Relaxed structures: R-3m LiRhO2(0001) on F-43m BeSe(110)

10 cells of LiRhO2(0001) on 4 of BeSe(110), with [10-10] along [001]; the film is strained by −1.9% and −3.9% in the plane and +2.7% along its normal. The learned potential PET-MAD placed the film on the substrate, for up to three pairs of terminations. DFT then relaxed up to 6 Å on each side of the interface, with the rest of the substrate held and the rest of the film rigid, and the same atoms of each slab alone.

The interface (40 Be, 40 Li, 80 O, 40 Rh and 40 Se atoms), relaxed in r2SCAN+rVV10:
240
Lattice="0 5.1555 0 -14.582 0 0 0 0 50.4" pbc="T T F"
Se -14.58 1.208 6.647
Se -10.934 1.208 6.647
Se -7.289 1.208 6.647
Se -3.643 1.208 6.647
Be -12.757 2.209 7.195
Be -9.112 2.209 7.195
Be -5.466 2.209 7.195
Be -1.821 2.209 7.195
Be -14.579 0.011 8.525
Be -10.934 0.011 8.525
Be -7.288 0.011 8.525
Be -3.643 0.011 8.525
Se -12.758 3.871 8.588
Se -9.112 3.871 8.588
Se -5.467 3.871 8.588
Se -1.821 3.871 8.588
Se -10.936 1.28 10.395
Se -7.29 1.28 10.395
Se -3.645 1.28 10.395
Se 0.001 1.28 10.395
Be -12.758 2.573 10.416
Be -9.112 2.573 10.416
Be -5.467 2.573 10.416
Be -1.821 2.573 10.416
Be -10.937 0 12.216
Be -7.291 0 12.216
Be -3.646 0 12.216
Be 0 0 12.216
Se -12.759 3.867 12.216
Se -9.114 3.867 12.216
Se -5.468 3.867 12.216
Se -1.823 3.867 12.216
Se -10.937 1.289 14.039
Se -7.291 1.289 14.039
Se -3.646 1.289 14.039
Se 0 1.289 14.039
Be -12.759 2.578 14.039
Be -9.114 2.578 14.039
Be -5.468 2.578 14.039
Be -1.823 2.578 14.039
Be -10.937 0 15.861
Be -7.291 0 15.861
Be -3.646 0 15.861
Be 0 0 15.861
Se -12.759 3.867 15.861
Se -9.114 3.867 15.861
Se -5.468 3.867 15.861
Se -1.823 3.867 15.861
Se -10.937 1.289 17.684
Se -7.291 1.289 17.684
Se -3.646 1.289 17.684
Se 0 1.289 17.684
Be -12.759 2.578 17.684
Be -9.114 2.578 17.684
Be -5.468 2.578 17.684
Be -1.823 2.578 17.684
Se -12.759 3.863 19.509
Se -9.116 3.863 19.508
Se -5.47 3.866 19.5
Se -1.822 3.866 19.501
Be -14.58 5.154 19.493
Be -10.937 5.153 19.495
Be -7.294 5.154 19.492
Be -3.646 5.154 19.49
Se -14.579 1.306 21.326
Se -10.938 1.3 21.334
Se -7.296 1.307 21.325
Se -3.647 1.312 21.316
Be -12.757 2.602 21.366
Be -9.118 2.602 21.365
Be -5.472 2.603 21.351
Be -1.821 2.603 21.351
Be -14.577 4.866 22.782
Be -10.938 4.861 22.797
Be -7.299 4.866 22.782
Be -3.647 4.871 22.767
Se -12.759 3.814 23.232
Se -9.117 3.815 23.231
Se -5.471 3.828 23.199
Se -1.822 3.828 23.2
Li -10.953 2.711 25.432
Li -13.858 2.702 25.451
Li -8.047 2.701 25.452
Li -5.124 2.691 25.482
Li -2.199 2.692 25.482
O -12.407 1.834 26.313
O -9.498 1.834 26.313
O -6.583 1.84 26.324
O -3.661 1.842 26.331
O -0.74 1.84 26.324
O -13.883 4.366 26.381
O -10.952 4.366 26.365
O -8.022 4.365 26.382
O -5.112 4.365 26.407
O -2.212 4.365 26.407
Rh -13.867 0.927 27.458
Rh -10.953 0.925 27.451
Rh -8.038 0.927 27.458
Rh -5.121 0.929 27.471
Rh -2.202 0.929 27.47
Rh -12.41 3.52 27.483
Rh -9.495 3.52 27.483
Rh -6.579 3.522 27.506
Rh -3.662 3.523 27.519
Rh -0.745 3.522 27.505
O -12.409 0.077 28.601
O -9.496 0.077 28.601
O -6.581 0.085 28.612
O -3.662 0.09 28.619
O -0.742 0.085 28.612
O -13.858 2.619 28.631
O -10.953 2.619 28.62
O -8.047 2.619 28.631
O -5.126 2.618 28.649
O -2.197 2.618 28.648
Li -12.411 1.799 29.861
Li -9.496 1.803 29.861
Li -6.58 1.8 29.867
Li -3.662 1.798 29.871
Li -0.744 1.797 29.867
Li -13.865 4.362 29.878
Li -10.954 4.368 29.873
Li -8.042 4.367 29.878
Li -5.123 4.36 29.886
Li -2.201 4.359 29.885
O -13.869 0.953 31.139
O -10.953 0.953 31.139
O -8.036 0.953 31.139
O -5.12 0.953 31.139
O -2.204 0.953 31.139
O -12.411 3.531 31.139
O -9.495 3.531 31.139
O -6.578 3.531 31.139
O -3.662 3.531 31.139
O -0.745 3.531 31.139
Rh -12.411 0.081 32.271
Rh -9.494 0.081 32.271
Rh -6.578 0.081 32.271
Rh -3.661 0.081 32.271
Rh -0.745 0.081 32.271
Rh -13.869 2.659 32.271
Rh -10.952 2.659 32.271
Rh -8.036 2.659 32.271
Rh -5.12 2.659 32.271
Rh -2.203 2.659 32.271
O -12.411 1.786 33.404
O -9.495 1.786 33.404
O -6.578 1.786 33.404
O -3.662 1.786 33.404
O -0.745 1.786 33.404
O -13.869 4.364 33.404
O -10.953 4.364 33.404
O -8.036 4.364 33.404
O -5.12 4.364 33.404
O -2.204 4.364 33.404
Li -13.869 0.94 34.664
Li -10.952 0.94 34.664
Li -8.036 0.94 34.664
Li -5.12 0.94 34.664
Li -2.203 0.94 34.664
Li -12.411 3.518 34.664
Li -9.494 3.518 34.664
Li -6.578 3.518 34.664
Li -3.661 3.518 34.664
Li -0.745 3.518 34.664
O -12.411 0.094 35.923
O -9.495 0.094 35.923
O -6.578 0.094 35.923
O -3.662 0.094 35.923
O -0.745 0.094 35.923
O -13.869 2.672 35.923
O -10.953 2.672 35.923
O -8.036 2.672 35.923
O -5.12 2.672 35.923
O -2.204 2.672 35.923
Rh -12.411 1.8 37.055
Rh -9.494 1.8 37.055
Rh -6.578 1.8 37.055
Rh -3.661 1.8 37.055
Rh -0.745 1.8 37.055
Rh -13.869 4.377 37.055
Rh -10.952 4.377 37.055
Rh -8.036 4.377 37.055
Rh -5.12 4.377 37.055
Rh -2.203 4.377 37.055
O -13.869 0.927 38.188
O -10.953 0.927 38.188
O -8.036 0.927 38.188
O -5.12 0.927 38.188
O -2.204 0.927 38.188
O -12.411 3.505 38.188
O -9.495 3.505 38.188
O -6.578 3.505 38.188
O -3.662 3.505 38.188
O -0.745 3.505 38.188
Li -12.407 0.09 39.428
Li -9.491 0.09 39.428
Li -6.574 0.09 39.428
Li -3.658 0.09 39.428
Li -0.742 0.09 39.428
Li -13.867 2.658 39.438
Li -10.95 2.658 39.438
Li -8.034 2.658 39.438
Li -5.117 2.658 39.438
Li -2.201 2.658 39.438
O -12.411 1.848 40.661
O -9.495 1.848 40.661
O -6.578 1.848 40.661
O -3.662 1.848 40.661
O -0.745 1.848 40.661
O -13.871 4.367 40.694
O -10.954 4.367 40.694
O -8.038 4.367 40.694
O -5.122 4.367 40.694
O -2.205 4.367 40.694
Rh -13.87 0.939 41.783
Rh -10.953 0.939 41.783
Rh -8.037 0.939 41.783
Rh -5.12 0.939 41.783
Rh -2.204 0.939 41.783
Rh -12.411 3.53 41.842
Rh -9.495 3.53 41.842
Rh -6.578 3.53 41.842
Rh -3.662 3.53 41.842
Rh -0.745 3.53 41.842
O -12.411 0.099 42.915
O -9.495 0.099 42.915
O -6.578 0.099 42.915
O -3.662 0.099 42.915
O -0.746 0.099 42.915
O -13.869 2.62 42.979
O -10.953 2.62 42.979
O -8.037 2.62 42.979
O -5.12 2.62 42.979
O -2.204 2.62 42.979
Li -12.41 1.736 43.781
Li -9.494 1.736 43.781
Li -6.577 1.736 43.781
Li -3.661 1.736 43.781
Li -0.744 1.736 43.781

The strained slab of R-3m LiRhO2(0001) alone (40 Li, 80 O and 40 Rh atoms), relaxed in r2SCAN+rVV10:
160
Lattice="0 5.1555 0 -14.582 0 0 0 0 32" pbc="T T F"
Li -13.87 2.707 6.85
Li -10.953 2.706 6.85
Li -8.037 2.707 6.85
Li -5.12 2.707 6.85
Li -2.204 2.707 6.85
O -12.411 1.857 7.663
O -9.495 1.857 7.663
O -6.579 1.857 7.663
O -3.662 1.857 7.663
O -0.746 1.858 7.663
O -13.87 4.37 7.729
O -10.953 4.37 7.729
O -8.037 4.37 7.729
O -5.12 4.37 7.729
O -2.204 4.37 7.729
Rh -13.869 0.938 8.808
Rh -10.953 0.938 8.808
Rh -8.037 0.938 8.808
Rh -5.12 0.938 8.808
Rh -2.204 0.938 8.808
Rh -12.411 3.533 8.85
Rh -9.495 3.533 8.85
Rh -6.578 3.533 8.85
Rh -3.662 3.533 8.85
Rh -0.746 3.533 8.85
O -12.411 0.097 9.951
O -9.495 0.097 9.951
O -6.578 0.097 9.951
O -3.662 0.097 9.951
O -0.746 0.097 9.95
O -13.87 2.626 9.982
O -10.953 2.626 9.983
O -8.037 2.626 9.983
O -5.12 2.626 9.983
O -2.204 2.626 9.982
Li -12.412 1.814 11.213
Li -9.495 1.811 11.213
Li -6.579 1.81 11.213
Li -3.663 1.812 11.213
Li -0.746 1.813 11.213
Li -13.869 4.377 11.229
Li -10.953 4.377 11.229
Li -8.037 4.373 11.229
Li -5.12 4.374 11.229
Li -2.204 4.376 11.229
O -13.868 0.961 12.476
O -10.952 0.961 12.476
O -8.036 0.961 12.476
O -5.119 0.961 12.476
O -2.203 0.961 12.476
O -12.41 3.538 12.476
O -9.494 3.538 12.476
O -6.577 3.538 12.476
O -3.661 3.538 12.476
O -0.745 3.538 12.476
Rh -12.41 0.088 13.608
Rh -9.493 0.088 13.608
Rh -6.577 0.088 13.608
Rh -3.661 0.088 13.608
Rh -0.744 0.088 13.608
Rh -13.868 2.666 13.608
Rh -10.952 2.666 13.608
Rh -8.035 2.666 13.608
Rh -5.119 2.666 13.608
Rh -2.202 2.666 13.608
O -12.41 1.794 14.74
O -9.494 1.794 14.74
O -6.577 1.794 14.74
O -3.661 1.794 14.74
O -0.745 1.794 14.74
O -13.868 4.371 14.74
O -10.952 4.371 14.74
O -8.036 4.371 14.74
O -5.119 4.371 14.74
O -2.203 4.371 14.74
Li -13.868 0.948 16.001
Li -10.952 0.948 16.001
Li -8.035 0.948 16.001
Li -5.119 0.948 16.001
Li -2.202 0.948 16.001
Li -12.41 3.526 16.001
Li -9.493 3.526 16.001
Li -6.577 3.526 16.001
Li -3.661 3.526 16.001
Li -0.744 3.526 16.001
O -12.41 0.101 17.26
O -9.494 0.101 17.26
O -6.577 0.101 17.26
O -3.661 0.101 17.26
O -0.745 0.101 17.26
O -13.868 2.679 17.26
O -10.952 2.679 17.26
O -8.036 2.679 17.26
O -5.119 2.679 17.26
O -2.203 2.679 17.26
Rh -12.41 1.807 18.392
Rh -9.493 1.807 18.392
Rh -6.577 1.807 18.392
Rh -3.661 1.807 18.392
Rh -0.744 1.807 18.392
Rh -13.868 4.385 18.392
Rh -10.952 4.385 18.392
Rh -8.035 4.385 18.392
Rh -5.119 4.385 18.392
Rh -2.202 4.385 18.392
O -13.868 0.934 19.524
O -10.952 0.934 19.524
O -8.036 0.934 19.524
O -5.119 0.934 19.524
O -2.203 0.934 19.524
O -12.41 3.512 19.524
O -9.494 3.512 19.524
O -6.577 3.512 19.524
O -3.661 3.512 19.524
O -0.745 3.512 19.524
Li -12.406 0.097 20.765
Li -9.49 0.097 20.765
Li -6.574 0.097 20.765
Li -3.657 0.097 20.765
Li -0.741 0.097 20.765
Li -13.866 2.665 20.775
Li -10.949 2.665 20.775
Li -8.033 2.665 20.775
Li -5.117 2.665 20.775
Li -2.2 2.665 20.775
O -12.41 1.855 21.998
O -9.494 1.855 21.998
O -6.577 1.855 21.998
O -3.661 1.855 21.998
O -0.745 1.855 21.998
O -13.87 4.374 22.031
O -10.954 4.374 22.031
O -8.037 4.374 22.031
O -5.121 4.374 22.031
O -2.204 4.374 22.031
Rh -13.869 0.946 23.119
Rh -10.952 0.946 23.119
Rh -8.036 0.946 23.119
Rh -5.12 0.946 23.119
Rh -2.203 0.946 23.119
Rh -12.41 3.538 23.179
Rh -9.494 3.538 23.179
Rh -6.577 3.538 23.179
Rh -3.661 3.538 23.179
Rh -0.745 3.538 23.179
O -12.41 0.107 24.251
O -9.494 0.107 24.251
O -6.578 0.107 24.251
O -3.661 0.107 24.251
O -0.745 0.107 24.251
O -13.868 2.627 24.316
O -10.952 2.627 24.316
O -8.036 2.627 24.316
O -5.119 2.627 24.316
O -2.203 2.627 24.316
Li -12.409 1.743 25.118
Li -9.493 1.743 25.118
Li -6.576 1.743 25.118
Li -3.66 1.743 25.118
Li -0.744 1.743 25.118
